Relaxed point defects in Mg2CdZnS4 (Pmn21)

Each is one defect in a periodic cell, named by the atoms that it adds and removes. Nearby atoms may have rearranged, and its site needn't be the most stable one. Unless it was free, the lattice is the bulk crystal's, which may come from another functional.

Cd in place of one S atom (Cd7Mg12S23Zn6, charge -4), relaxed in r2SCAN:
48
Lattice="0 6.9065 -6.4935 8.0262 0 -6.4935 -8.0262 -6.9065 -6.4935" pbc="T T T"
S 0.013 -0.912 -17.093
Cd 2.563 0.906 -15.388
Cd 0.144 1.657 -14.113
S 1.883 -2.146 -13.908
S -2.064 -2.153 -13.822
S -4.092 1.025 -13.788
S 6.121 4.594 -13.796
Mg -1.964 -4.495 -13.335
S 4.333 0.995 -13.06
Zn -3.97 -1.149 -12.906
Mg -2.139 2.131 -12.764
Mg 2.354 2.331 -12.753
Cd -0.119 -0.568 -12.706
S 1.798 -4.446 -10.97
S -2.172 -4.362 -10.948
S 4.092 5.705 -10.683
S -4.106 -1.031 -10.58
S 3.976 -1.439 -10.547
S 6.275 2.46 -10.463
S -2.013 2.164 -10.325
S 1.949 2.296 -10.33
S -0.035 -1.142 -10.148
Zn -0.233 -5.316 -10.042
Cd 4.148 1.03 -10.048
Cd -3.913 -5.725 -9.797
Mg -6.077 -2.215 -9.846
Mg 2.055 4.647 -9.782
Mg -2.156 -2.235 -9.677
Mg 6.14 4.797 -9.729
Mg 1.939 -2.464 -9.612
Zn -0.072 1.161 -9.559
S -7.982 -5.676 -7.581
S 4.143 1.075 -7.392
S -2.518 -2.498 -7.301
S 2.541 -2.327 -7.256
S 0.153 1.097 -7.257
S 2.247 4.578 -7.338
Mg -6.006 -4.465 -6.808
Zn 4.277 -1.081 -6.557
Mg 2.125 2.226 -6.621
Cd 0.173 5.808 -6.583
Cd 0.018 -2.714 -6.365
Zn -4.196 -1.272 -6.412
Mg -1.716 2.295 -6.447
S 0.015 -1.159 -4.056
S 1.956 2.337 -4.137
Zn 0.076 1.105 -3.43
Mg -1.96 -2.427 -3.263

Cd in place of one S atom (Cd7Mg12S23Zn6, charge +1, atomic moments summing to 0.5 μB), relaxed in r2SCAN:
48
Lattice="0 6.9065 -6.4935 8.0262 0 -6.4935 -8.0262 -6.9065 -6.4935" pbc="T T T"
S -0.074 -1.045 -16.92
Zn -0.317 1.17 -16.206
S -0.012 1.263 -13.906
S -0.065 -5.695 -13.849
S -2.144 -2.28 -13.76
S 2.106 -2.241 -13.772
S 5.899 4.574 -13.784
S 4.045 1.049 -13.653
S -4.029 1.063 -13.68
Mg -2.059 -4.591 -12.989
Cd -0.036 -1.099 -12.965
Mg 2.034 2.243 -12.972
Mg -2.017 2.303 -12.976
Zn -4.041 -1.176 -12.938
Cd 1.828 -4.819 -10.92
S -2.066 -4.51 -10.553
S 4.083 -1.265 -10.633
S -3.998 -1.093 -10.609
S -1.684 2.317 -10.559
S 3.997 5.564 -10.623
S 1.963 2.253 -10.523
S 6.123 2.294 -10.534
S 0.046 -1.104 -10.407
Cd -3.973 -5.919 -9.774
Mg -2.028 -2.213 -9.711
Mg -6.016 -2.081 -9.741
Zn 0.11 1.134 -9.669
Cd 4.047 1.101 -9.683
Cd -3.844 1.359 -9.697
Mg 1.998 4.537 -9.675
Mg 6.013 4.575 -9.703
Mg 2.095 -2.127 -9.633
Mg -6.007 -4.59 -7.712
S -2.11 -2.302 -7.28
S 2.12 -2.345 -7.251
S 0.048 1.232 -7.325
S 2.119 4.554 -7.215
S 3.992 1.031 -7.121
Zn -3.976 -1.175 -6.482
Cd 0.007 -1.15 -6.454
Zn 4.024 -1.219 -6.465
Mg -1.995 2.269 -6.484
Cd -0.015 5.723 -6.487
Mg 2.027 2.264 -6.359
S 0.052 -1.078 -3.901
S 1.882 2.361 -3.817
Mg -1.941 -2.318 -3.233
Zn -0.111 1.118 -3.221

Cd in place of one S atom (Cd7Mg12S23Zn6, charge +3, atomic moments summing to 0.5 μB), relaxed in r2SCAN:
48
Lattice="0 6.9065 -6.4935 8.0262 0 -6.4935 -8.0262 -6.9065 -6.4935" pbc="T T T"
S 0.013 -0.974 -17.031
Zn -0.418 1.032 -16.012
S -2.048 -2.288 -13.811
S 2.101 -2.16 -13.813
S -0.038 1.303 -13.829
S 5.804 4.554 -13.762
S 0.071 -5.699 -13.735
S -4.055 1.069 -13.651
S 3.991 1.1 -13.601
Zn -3.948 -1.243 -13.089
Mg -2 -4.593 -13.004
Cd -0.008 -1.079 -12.919
Mg 1.999 2.332 -12.939
Mg -2.059 2.368 -12.943
Cd -6.024 0.886 -11.576
S -4.026 -1.159 -10.705
S 4.01 -1.225 -10.61
S 4.026 5.617 -10.595
S -1.882 -4.499 -10.548
S 1.927 2.291 -10.506
S 6.177 2.294 -10.471
S -1.842 2.372 -10.525
S -0.069 -0.976 -10.395
Cd -3.91 -5.845 -9.84
Mg 6.045 4.594 -9.752
Mg -2.01 -2.227 -9.662
Mg -6.025 -2.121 -9.746
Cd 4.041 1.166 -9.675
Zn 0.031 1.262 -9.656
Mg 2.01 4.576 -9.689
Mg 1.986 -1.767 -9.524
Cd -3.665 1.062 -9.532
Mg -5.96 -4.482 -7.776
S -2.155 -2.247 -7.251
S 0.018 1.275 -7.315
S 2.072 -2.271 -7.212
S 2.14 4.565 -7.227
S 4.026 1.068 -7.107
Cd -0.083 5.613 -6.671
Zn 3.986 -1.164 -6.432
Zn -4.019 -1.137 -6.439
Cd -0.046 -1.089 -6.393
Mg -2.004 2.276 -6.419
Mg 2.031 2.267 -6.393
S 0.015 -1.08 -3.839
S 1.921 2.354 -3.825
Mg -2.026 -2.256 -3.198
Zn -0.051 1.108 -3.184

Cd in place of one S atom (Cd7Mg12S23Zn6, charge -1, atomic moments summing to 0.4 μB), loosely relaxed in r2SCAN:
48
Lattice="0 6.9065 -6.4935 8.0262 0 -6.4935 -8.0262 -6.9065 -6.4935" pbc="T T T"
S 0.051 -1.131 -16.966
Zn 0.016 1.12 -16.317
S 0.004 1.315 -14.019
S 0.031 -5.653 -13.92
S -2.135 -2.337 -13.902
S 5.885 4.653 -13.779
S -3.941 1.046 -13.644
S 3.983 1.033 -13.607
Mg -1.988 -4.603 -13.074
Cd 0.041 -1.17 -13.059
Zn -3.924 -1.194 -12.992
Mg -1.939 2.221 -12.88
Mg 1.949 2.236 -12.918
S 1.972 -4.776 -10.616
S -1.896 -4.722 -10.63
S -3.809 -1.324 -10.633
S 3.823 -1.259 -10.56
S 4.022 5.648 -10.623
Cd -0.013 -0.829 -10.486
S 6.07 2.264 -10.492
S 1.884 2.417 -10.48
S -1.98 2.407 -10.441
Mg -5.92 -2.296 -9.818
Mg 6.04 4.588 -9.802
Cd -3.99 -5.827 -9.696
Cd -3.962 1.019 -9.659
Cd 3.92 1.135 -9.697
Mg 1.931 4.743 -9.748
Mg 2.018 -2.603 -9.589
Mg -2.013 -2.597 -9.51
Zn -0.04 1.561 -9.465
Cd -0.02 -1.057 -7.673
S -5.838 -2.351 -7.413
S 2.168 4.648 -7.281
S 2.186 -2.379 -7.192
S 4.003 1.079 -7.158
S -0.01 1.492 -7.157
S -2.204 -2.387 -7.112
Mg -5.964 -4.618 -6.569
Zn 4.007 -1.149 -6.456
Cd 0.014 5.783 -6.54
Zn -4.079 -1.216 -6.412
Mg -2.111 2.36 -6.417
Mg 2.08 2.367 -6.407
S -0.045 -1.049 -4.034
S 1.94 2.282 -3.989
Mg -2.039 -2.146 -3.265
Zn -0.013 1.104 -3.297

Cd in place of one S atom (Cd7Mg12S23Zn6, charge -3, atomic moments summing to 0.3 μB), loosely relaxed in r2SCAN:
48
Lattice="0 6.9065 -6.4935 8.0262 0 -6.4935 -8.0262 -6.9065 -6.4935" pbc="T T T"
S 2.058 2.072 -17.045
S -0.006 -1.102 -16.936
Zn 0.042 1.194 -16.279
S 0.013 1.275 -13.983
S 0.04 -5.617 -13.897
S -2.198 -2.363 -13.935
S 5.929 4.669 -13.725
S -3.949 1.034 -13.608
S 4.017 0.993 -13.608
Mg -2.007 -4.598 -13.056
Zn -3.951 -1.211 -12.97
Cd -0.001 -1.247 -12.956
Mg 1.986 2.215 -12.922
Mg -1.921 2.221 -12.842
S -3.976 -1.396 -10.652
S -1.913 -4.747 -10.63
S 3.947 -1.244 -10.558
S 4.019 5.739 -10.612
S 6.021 2.273 -10.484
S 1.913 2.566 -10.517
Cd 0.007 -0.926 -10.439
S -1.996 2.522 -10.435
Mg -6.022 -2.308 -9.779
Mg 5.987 4.598 -9.821
Mg 1.949 4.815 -9.751
Mg 1.985 -2.535 -9.676
Cd -3.8 0.934 -9.67
Cd 3.785 1.121 -9.726
Cd -4.002 -5.746 -9.647
Mg -1.955 -2.505 -9.639
Zn -0.026 1.389 -9.65
Cd 0.019 -1.131 -7.75
S -5.841 -2.372 -7.397
S 2.14 4.654 -7.292
S -2.242 -2.447 -7.183
S 2.298 -2.436 -7.221
S 3.989 1.088 -7.167
S -0.013 1.475 -7.213
Mg -5.954 -4.599 -6.477
Zn 4.012 -1.148 -6.452
Cd 0.035 5.817 -6.499
Zn -4.035 -1.26 -6.395
Mg -2.075 2.332 -6.426
Mg 2.03 2.356 -6.439
S -0.03 -0.995 -4.016
S 1.901 2.287 -4.007
Zn -0.052 1.151 -3.29
Mg -1.994 -2.103 -3.212

Zn in place of one S atom (Cd6Mg12S23Zn7, charge +2), relaxed in r2SCAN:
48
Lattice="0 6.9065 -6.4935 8.0262 0 -6.4935 -8.0262 -6.9065 -6.4935" pbc="T T T"
S -0.031 -1.046 -16.955
Zn -0.383 0.999 -16.047
S -0.029 -5.684 -13.84
S -2.129 -2.287 -13.799
S 2.107 -2.244 -13.787
S -0.011 1.264 -13.84
S 5.885 4.585 -13.77
S -3.98 1.06 -13.717
S 4.005 1.061 -13.64
Mg -2.04 -4.596 -13.045
Zn -4.024 -1.176 -13.027
Cd -0.034 -1.14 -12.969
Mg -2.036 2.329 -12.965
Mg 2.02 2.297 -12.951
Zn 1.881 -4.949 -10.828
S -3.998 -1.212 -10.671
S -1.848 -4.525 -10.59
S 4.041 -1.256 -10.635
S 4.012 5.604 -10.635
S -1.846 2.336 -10.53
S 1.924 2.292 -10.52
S 6.137 2.289 -10.532
S -0.031 -1.02 -10.424
Cd -3.88 -5.863 -9.819
Mg -2.001 -2.255 -9.7
Mg -6.02 -2.147 -9.746
Cd 4.032 1.14 -9.694
Zn 0.042 1.22 -9.679
Mg 2.006 4.584 -9.684
Mg 6.015 4.576 -9.74
Mg 2.016 -1.898 -9.59
Cd -3.736 1.032 -9.611
Mg -5.968 -4.605 -7.685
S -2.121 -2.286 -7.28
S 2.102 -2.314 -7.255
S 0.022 1.255 -7.34
S 2.122 4.561 -7.229
S 3.988 1.054 -7.131
Zn -3.999 -1.188 -6.476
Zn 4.02 -1.191 -6.472
Mg -2.004 2.287 -6.476
Cd -0.012 5.73 -6.547
Cd -0.014 -1.115 -6.44
Mg 2.014 2.273 -6.375
S 0.025 -1.081 -3.898
S 1.927 2.326 -3.824
Mg -1.982 -2.275 -3.206
Zn -0.088 1.115 -3.211

Zn in place of one S atom (Cd6Mg12S23Zn7, charge +4), relaxed in r2SCAN:
48
Lattice="0 6.9065 -6.4935 8.0262 0 -6.4935 -8.0262 -6.9065 -6.4935" pbc="T T T"
S -0.095 -1.175 -16.935
Zn -0.005 1.067 -16.939
S -0.054 -5.648 -13.765
S -2.217 -2.337 -13.812
S 5.894 4.417 -13.831
S -3.965 1.002 -13.739
S 4.008 1.033 -13.702
Mg -2.155 -4.669 -13.048
Cd -0.012 -1.819 -12.867
Zn -4.03 -1.173 -12.921
Mg -2.337 2.472 -12.855
Mg 2.422 2.529 -12.777
S 4.023 -1.359 -10.704
S 3.851 5.548 -10.745
S -1.95 -4.701 -10.6
S 1.922 -4.681 -10.586
S -4.111 -1.332 -10.637
S -1.897 2.185 -10.544
S 1.903 2.23 -10.489
S 6.103 2.233 -10.515
S -0.049 -1.183 -10.353
Cd -4.014 -5.894 -9.763
Mg -6.117 -2.411 -9.826
Mg -2.156 -2.426 -9.836
Mg 2.045 -2.386 -9.842
Cd 4.036 0.984 -9.772
Zn 0.009 1.127 -9.841
Mg 5.915 4.547 -9.779
Cd -4.03 1.003 -9.742
Mg 1.924 4.503 -9.592
Zn -0.153 -1.25 -7.761
S -5.859 -2.38 -7.356
S -2.115 -2.294 -7.389
S 1.959 -2.27 -7.353
S 0.058 1.051 -7.405
S 3.912 0.962 -7.216
S 2.089 4.666 -7.224
Mg -5.96 -4.712 -6.556
Zn 4.157 -1.25 -6.598
Mg 2.04 2.407 -6.589
Zn -4.034 -1.166 -6.511
Mg -1.963 2.118 -6.452
Cd -0.107 5.725 -6.537
Cd 1.496 -0.314 -5.515
S 1.84 2.101 -4.125
S -0.03 -1.118 -3.756
Mg -2.025 -2.403 -3.291
Zn -0.113 1.133 -3.08

Zn in place of one S atom (Cd6Mg12S23Zn7, charge -2), relaxed in r2SCAN:
48
Lattice="0 6.9065 -6.4935 8.0262 0 -6.4935 -8.0262 -6.9065 -6.4935" pbc="T T T"
S 1.986 2.057 -17.081
S 0.078 -1.17 -16.946
Zn 0.03 1.078 -16.249
S 0.005 1.24 -13.951
S 0.037 -5.642 -13.907
S -2.113 -2.344 -13.88
S 5.888 4.674 -13.754
S -3.937 1.04 -13.622
S 3.996 1.029 -13.609
Mg -1.999 -4.62 -13.065
Zn -3.894 -1.199 -12.942
Mg -1.931 2.263 -12.88
Mg 1.962 2.268 -12.944
Cd 0.035 -1.264 -12.806
S -1.889 -4.812 -10.632
S -3.735 -1.356 -10.6
S 3.741 -1.254 -10.564
S 4.017 5.668 -10.616
S 6.047 2.276 -10.496
S -2.009 2.512 -10.462
S 1.897 2.52 -10.522
Zn -0.019 -0.801 -10.392
Mg -5.866 -2.295 -9.781
Mg 6.036 4.596 -9.787
Cd -4.004 -5.81 -9.668
Mg 1.79 -2.603 -9.693
Cd -3.881 1.016 -9.668
Cd 3.848 1.15 -9.733
Zn -0.043 1.413 -9.685
Mg 1.912 4.787 -9.731
Mg -1.761 -2.626 -9.612
Cd -0.015 -1.04 -7.759
S -5.866 -2.355 -7.373
S 2.203 -2.371 -7.27
S -0.009 1.517 -7.251
S 2.185 4.675 -7.26
S -2.216 -2.384 -7.196
S 3.988 1.088 -7.176
Mg -5.957 -4.625 -6.527
Zn 3.982 -1.151 -6.461
Cd 0.019 5.792 -6.515
Zn -4.064 -1.232 -6.409
Mg -2.08 2.35 -6.44
Mg 2.045 2.368 -6.433
S -0.079 -1.013 -4
S 1.937 2.293 -4
Zn -0.032 1.142 -3.288
Mg -2.105 -2.092 -3.245

Zn in place of one S atom (Cd6Mg12S23Zn7, charge -4), loosely relaxed in r2SCAN:
48
Lattice="0 6.9065 -6.4935 8.0262 0 -6.4935 -8.0262 -6.9065 -6.4935" pbc="T T T"
S -0.092 -1.062 -16.927
Zn 0.068 1.251 -16.232
S 0.016 -5.617 -13.856
S -2.223 -2.351 -13.905
S 0.015 1.198 -13.914
S 2.037 -2.341 -13.764
S 5.903 4.674 -13.721
S -4.002 1.011 -13.565
Mg 2.103 2.206 -13.162
Mg -2.025 -4.582 -13.013
Zn -4.056 -1.263 -12.978
Mg -1.936 2.194 -12.832
Cd -0.096 -1.256 -12.625
S -4.231 -1.523 -10.727
S 2.113 2.59 -10.72
S -1.935 -4.746 -10.591
S 3.887 -1.214 -10.583
S 3.963 5.792 -10.614
S 1.998 -4.697 -10.47
S 6.076 2.324 -10.508
S -1.738 2.645 -10.501
Zn -0.255 -0.853 -10.226
Mg 1.875 4.799 -9.852
Mg 1.786 -2.352 -9.772
Zn 0.301 1.359 -9.84
Mg 5.924 4.637 -9.797
Mg -2.136 -2.471 -9.735
Mg -6.177 -2.295 -9.665
Cd 3.888 1.148 -9.742
Cd -4.034 -5.704 -9.586
Cd -2.508 0.344 -9.556
Cd -0.084 -1.198 -7.71
S 2.062 4.625 -7.402
S 2.272 -2.383 -7.289
S -3.89 0.964 -7.265
S 0.052 1.443 -7.271
S -2.373 -2.536 -7.242
S 3.987 1.112 -7.174
Zn 3.981 -1.138 -6.459
Mg -2.015 2.305 -6.471
Cd 0.019 5.806 -6.478
Mg -5.984 -4.596 -6.355
Zn -4.072 -1.22 -6.435
Mg 2.024 2.378 -6.399
S -0.095 -0.947 -4.04
S 1.865 2.302 -3.963
Mg -2.05 -2.078 -3.215
Zn -0.044 1.166 -3.243

Zn in place of one S atom (Cd6Mg12S23Zn7, charge +3, atomic moments summing to 0.3 μB), relaxed in r2SCAN:
48
Lattice="0 6.9065 -6.4935 8.0262 0 -6.4935 -8.0262 -6.9065 -6.4935" pbc="T T T"
S -0.085 -1.183 -16.938
Zn -0.022 1.066 -16.893
S -2.119 -2.255 -13.788
S 2.067 -2.285 -13.796
S 5.911 4.415 -13.826
S -0.025 -5.662 -13.738
S -4.003 1.041 -13.691
S 4.008 0.994 -13.687
Cd -0.017 -0.908 -13.158
Mg -2.095 -4.602 -13.053
Zn -4.004 -1.178 -12.958
Mg -2.054 2.227 -12.949
Mg 2.087 2.236 -12.933
S 4.034 -1.355 -10.71
S 3.842 5.563 -10.741
S -1.979 -4.73 -10.597
S -4.104 -1.345 -10.65
S 1.919 -4.698 -10.524
S -1.891 2.178 -10.544
S 1.888 2.214 -10.533
S 6.105 2.242 -10.477
S -0.058 -1.169 -10.337
Mg 2.032 -2.375 -9.882
Mg -6.1 -2.403 -9.764
Mg -2.146 -2.449 -9.847
Cd 4.016 0.992 -9.78
Zn 0.009 1.131 -9.796
Cd -4.055 -5.898 -9.719
Cd -4.005 0.986 -9.733
Mg 5.907 4.568 -9.747
Mg 1.956 4.462 -9.59
Zn -0.16 -1.287 -7.895
S -2.074 -2.407 -7.368
S 1.959 -2.363 -7.354
S 0.049 1.028 -7.339
S 3.953 0.961 -7.213
S 2.116 4.605 -7.217
Zn 4.147 -1.275 -6.593
Zn -4.008 -1.242 -6.552
Mg -5.99 -4.604 -6.5
Mg 2.056 2.348 -6.527
Cd -0.068 5.71 -6.542
Mg -2.006 2.132 -6.414
Cd 1.377 -0.492 -5.573
S 1.837 2.132 -4.08
S -0.011 -1.119 -3.665
Mg -2.033 -2.418 -3.296
Zn -0.08 1.163 -3.056

Zn in place of one S atom (Cd6Mg12S23Zn7, charge -1, atomic moments summing to 0.4 μB), relaxed in r2SCAN:
48
Lattice="0 6.9065 -6.4935 8.0262 0 -6.4935 -8.0262 -6.9065 -6.4935" pbc="T T T"
S 0.048 -1.14 -16.963
Zn 0.016 1.091 -16.256
S 0.005 1.227 -13.954
S 0.028 -5.66 -13.915
S -2.106 -2.33 -13.857
S 5.875 4.653 -13.784
S -3.944 1.05 -13.647
S 3.989 1.05 -13.623
Mg -1.989 -4.615 -13.057
Zn -3.925 -1.192 -12.99
Cd 0.047 -1.227 -12.852
Mg -1.936 2.241 -12.913
Mg 1.947 2.251 -12.945
S 1.942 -4.764 -10.599
S -1.879 -4.727 -10.606
S -3.836 -1.307 -10.631
S 3.853 -1.257 -10.585
S 4.019 5.637 -10.63
S 6.077 2.274 -10.485
S -1.957 2.389 -10.47
S 1.883 2.395 -10.502
Zn -0.013 -0.794 -10.416
Mg -5.933 -2.295 -9.781
Mg 6.04 4.594 -9.768
Mg 1.925 4.723 -9.754
Cd -3.996 -5.83 -9.702
Mg 1.992 -2.548 -9.666
Cd -3.964 1.052 -9.676
Cd 3.928 1.135 -9.706
Mg -1.987 -2.551 -9.586
Zn -0.031 1.479 -9.503
Cd -0.021 -1.014 -7.747
S -5.861 -2.344 -7.37
S 2.159 -2.364 -7.251
S 2.171 4.649 -7.287
S -2.187 -2.366 -7.175
S 3.998 1.08 -7.159
S -0.009 1.512 -7.18
Mg -5.969 -4.628 -6.556
Zn 3.988 -1.155 -6.47
Cd 0.01 5.774 -6.536
Zn -4.064 -1.201 -6.439
Mg -2.105 2.366 -6.413
Mg 2.078 2.372 -6.405
S -0.041 -1.053 -4.038
S 1.937 2.288 -3.984
Mg -2.024 -2.166 -3.268
Zn -0.013 1.096 -3.292

Zn in place of one S atom (Cd6Mg12S23Zn7, charge -3, atomic moments summing to 0.5 μB), relaxed in r2SCAN:
48
Lattice="0 6.9065 -6.4935 8.0262 0 -6.4935 -8.0262 -6.9065 -6.4935" pbc="T T T"
S -0.059 -1.065 -16.94
Zn 0.085 1.228 -16.258
S 0.029 -5.629 -13.884
S 0.011 1.224 -13.933
S -2.15 -2.316 -13.847
S 2.06 -2.33 -13.765
S 5.946 4.662 -13.754
S -4.006 1.02 -13.618
Mg 2.09 2.187 -13.127
Mg -1.998 -4.581 -13.02
Zn -4.033 -1.243 -13.004
Mg -1.961 2.199 -12.894
Cd -0.015 -1.158 -12.637
S -4.179 -1.459 -10.721
S 1.936 2.435 -10.653
S -1.922 -4.738 -10.59
S 3.863 -1.176 -10.567
S 3.981 5.707 -10.615
S 2.005 -4.703 -10.49
S 6.077 2.33 -10.513
S -1.918 2.662 -10.542
Zn -0.259 -0.861 -10.195
Mg 1.871 4.73 -9.878
Mg 5.976 4.636 -9.752
Mg -2.189 -2.512 -9.682
Mg 1.835 -2.404 -9.727
Mg -6.138 -2.283 -9.669
Cd 3.905 1.189 -9.727
Zn -0.018 1.523 -9.717
Cd -4.042 -5.764 -9.649
Cd -2.587 0.344 -9.542
Cd -0.036 -1.24 -7.657
S 2.096 4.617 -7.414
S -3.895 0.969 -7.256
S 0.051 1.433 -7.308
S -2.344 -2.488 -7.232
S 2.305 -2.408 -7.245
S 4.01 1.1 -7.165
Zn 4.041 -1.157 -6.459
Mg -2.021 2.313 -6.469
Cd 0.051 5.805 -6.49
Mg -5.983 -4.6 -6.378
Zn -4.079 -1.205 -6.41
Mg 2.047 2.372 -6.426
S -0.074 -0.959 -4.085
S 1.879 2.316 -3.991
Zn -0.027 1.157 -3.261
Mg -2.054 -2.03 -3.234

One interstitial Mg atom (Cd12Mg25S48Zn12, charge +2), relaxed in r2SCAN:
97
Lattice="8.0262 6.9065 -6.4935 -8.0262 6.9065 -6.4935 0 13.8131 6.4935" pbc="T T T"
S 0.01 12.747 -10.44
Mg 2.008 11.524 -9.794
Mg -1.996 11.541 -9.724
Zn 0.017 14.991 -9.724
S 0.029 8.155 -7.425
S 2.12 11.483 -7.358
S 0.017 15.097 -7.39
S -2.305 18.283 -7.398
S -2.101 11.529 -7.283
S 0.114 21.932 -7.307
S -3.985 8.031 -7.188
S 4.017 7.954 -7.156
S -4.045 14.839 -7.163
S 4.008 14.894 -7.197
S 2.1 18.526 -7.221
Cd -0.294 19.45 -6.755
Mg -6.004 9.213 -6.474
Mg -1.976 9.221 -6.509
Mg 2.021 9.203 -6.476
Mg 6.007 9.225 -6.49
Zn -4.013 12.61 -6.467
Zn 3.987 12.645 -6.531
Cd 0.033 12.703 -6.524
Mg -2.038 16.015 -6.486
Mg 2.026 16.121 -6.494
Cd -0.068 26.604 -6.489
Mg 2.026 20.703 -5.459
S -4.002 5.639 -4.181
S 3.981 12.55 -4.194
S -3.976 19.495 -4.182
S 3.931 19.531 -4.206
S 1.939 22.925 -4.195
S 4.015 5.64 -4.134
S -1.883 9.186 -4.068
S 6.137 9.164 -4.059
S -4.01 12.552 -4.108
S 1.908 16.089 -4.057
S 0.105 19.697 -4.097
S -1.891 23.049 -4.068
S -6.123 9.225 -4.024
S 1.896 9.208 -4.038
S 0.012 12.762 -3.966
S -6.13 16.15 -4.003
S -1.89 16.122 -4.04
S 6.141 16.127 -4.017
S 0.015 5.857 -3.929
Mg 5.981 11.479 -3.352
Cd -4.004 8.024 -3.266
Mg -1.964 11.497 -3.323
Mg 1.987 11.518 -3.252
Cd -4.018 14.938 -3.28
Cd 4.028 14.897 -3.263
Mg -1.976 18.442 -3.302
Mg 6.024 18.445 -3.265
Mg -6.032 18.505 -3.335
Mg 2.001 4.613 -3.231
Mg -1.981 4.654 -3.233
Cd 4.006 8.017 -3.229
Zn 0.006 8.087 -3.224
Mg -6.032 11.531 -3.242
Zn 0.005 14.977 -3.242
Mg 1.996 18.33 -3.182
Cd -4.01 21.864 -3.24
Zn -0.053 21.945 -3.232
Cd 4.147 21.927 -3.15
S -0.004 1.322 -0.915
S 0.019 8.143 -0.881
S -2.02 11.432 -0.857
S -0.018 15.094 -0.91
S -2.112 18.439 -0.862
S -5.919 18.662 -0.899
S -2.122 4.626 -0.791
S 2.12 4.604 -0.781
S 2.086 11.503 -0.799
S 2.112 18.417 -0.782
S 5.907 18.417 -0.827
S 4.043 14.875 -0.708
S -4.104 14.863 -0.638
Mg -5.985 16.437 -0.189
Zn -3.806 12.537 -0.122
Cd 0.01 5.774 0.026
Mg -1.993 9.132 0.023
Mg 2.012 9.194 0.023
Cd 0.022 12.735 -0.013
Zn 3.948 12.655 -0.015
Mg -2.026 16.139 -0.018
Mg 2.027 16.096 -0.01
Mg 6.037 16.109 -0.012
Zn 4.015 19.517 0.033
Zn -3.954 19.627 -0.017
Cd -0.006 19.605 0.029
S 1.914 16.122 2.43
S -1.859 16.165 2.416
S -0.039 12.795 2.532
S -0.02 5.849 2.613
Zn 0.031 15.026 3.247
Zn 0.018 8.09 3.262

One interstitial Cd atom (Cd13Mg24S48Zn12, charge +2), relaxed in r2SCAN:
97
Lattice="8.0262 6.9065 -6.4935 -8.0262 6.9065 -6.4935 0 13.8131 6.4935" pbc="T T T"
S -0.004 12.755 -10.439
Mg 2.006 11.576 -9.765
Mg -2.003 11.544 -9.723
Zn 0.006 14.995 -9.725
S 0.018 8.163 -7.393
S 0.007 15.094 -7.391
S -2.297 18.298 -7.393
S -2.108 11.529 -7.284
S 2.115 11.492 -7.337
S 2.108 18.47 -7.269
S 0.08 21.965 -7.34
S -3.99 8.027 -7.187
S -4.045 14.844 -7.166
S 4.008 14.886 -7.194
S 4.012 7.956 -7.147
Cd -0.273 19.461 -6.777
Mg -6.009 9.21 -6.482
Mg -1.991 9.226 -6.496
Mg 2.019 9.209 -6.469
Mg 6.005 9.225 -6.488
Zn -4.018 12.614 -6.478
Zn 3.986 12.642 -6.516
Cd 0.02 12.705 -6.516
Mg -2.04 16.024 -6.49
Mg 2.021 16.096 -6.488
Cd -0.062 26.601 -6.485
Cd 1.992 20.708 -5.467
S -4.001 5.651 -4.169
S 3.977 12.558 -4.182
S -3.991 19.499 -4.18
S 3.978 19.494 -4.168
S 4.01 5.646 -4.131
S -1.885 9.193 -4.058
S 6.132 9.173 -4.057
S -4.01 12.55 -4.123
S 1.898 16.1 -4.052
S -1.898 23.05 -4.06
S 1.922 22.99 -4.141
S -6.131 9.215 -4.035
S 1.891 9.212 -4.032
S 0.007 12.77 -3.961
S -1.895 16.12 -4.046
S 6.136 16.123 -4.027
S -6.131 16.158 -4.022
S 0.044 19.681 -4.034
S 0.01 5.858 -3.925
Mg 5.979 11.487 -3.35
Cd -4.006 8.036 -3.26
Mg -6.035 11.524 -3.279
Mg -1.967 11.504 -3.318
Mg 1.981 11.523 -3.252
Cd -4.025 14.936 -3.306
Cd 4.019 14.908 -3.26
Mg -2.019 18.424 -3.28
Mg -6.035 18.504 -3.328
Mg 1.997 4.617 -3.231
Mg -1.986 4.652 -3.23
Cd 4.003 8.023 -3.231
Zn 0.003 8.087 -3.221
Zn -0.002 14.984 -3.237
Mg 1.989 18.339 -3.169
Mg 6.06 18.426 -3.242
Cd -4.018 21.865 -3.236
Zn -0.074 21.957 -3.192
Cd 4.139 21.92 -3.141
S -0.01 1.319 -0.914
S 0.013 8.144 -0.88
S -2.024 11.44 -0.855
S -0.016 15.097 -0.906
S -5.916 18.653 -0.892
S -2.128 4.623 -0.79
S 2.113 4.605 -0.782
S 2.088 11.51 -0.801
S -2.119 18.444 -0.844
S 2.109 18.418 -0.771
S 5.907 18.42 -0.811
S -4.07 14.88 -0.674
S 4.034 14.878 -0.707
Mg -5.986 16.43 -0.169
Zn -3.818 12.534 -0.114
Cd 0.003 5.774 0.021
Mg -2 9.138 0.015
Mg 2.009 9.201 0.008
Cd 0.02 12.736 -0.01
Zn 3.949 12.658 -0.013
Mg -2.015 16.147 -0.009
Mg 2.024 16.098 -0.003
Mg 6.017 16.115 -0.002
Zn 4.011 19.521 0.036
Zn -3.963 19.628 -0.004
Cd -0.009 19.607 0.032
S 1.908 16.126 2.435
S -1.868 16.161 2.424
S -0.032 12.798 2.532
S -0.022 5.855 2.607
Zn 0.019 8.101 3.234
Zn 0.027 15.027 3.249
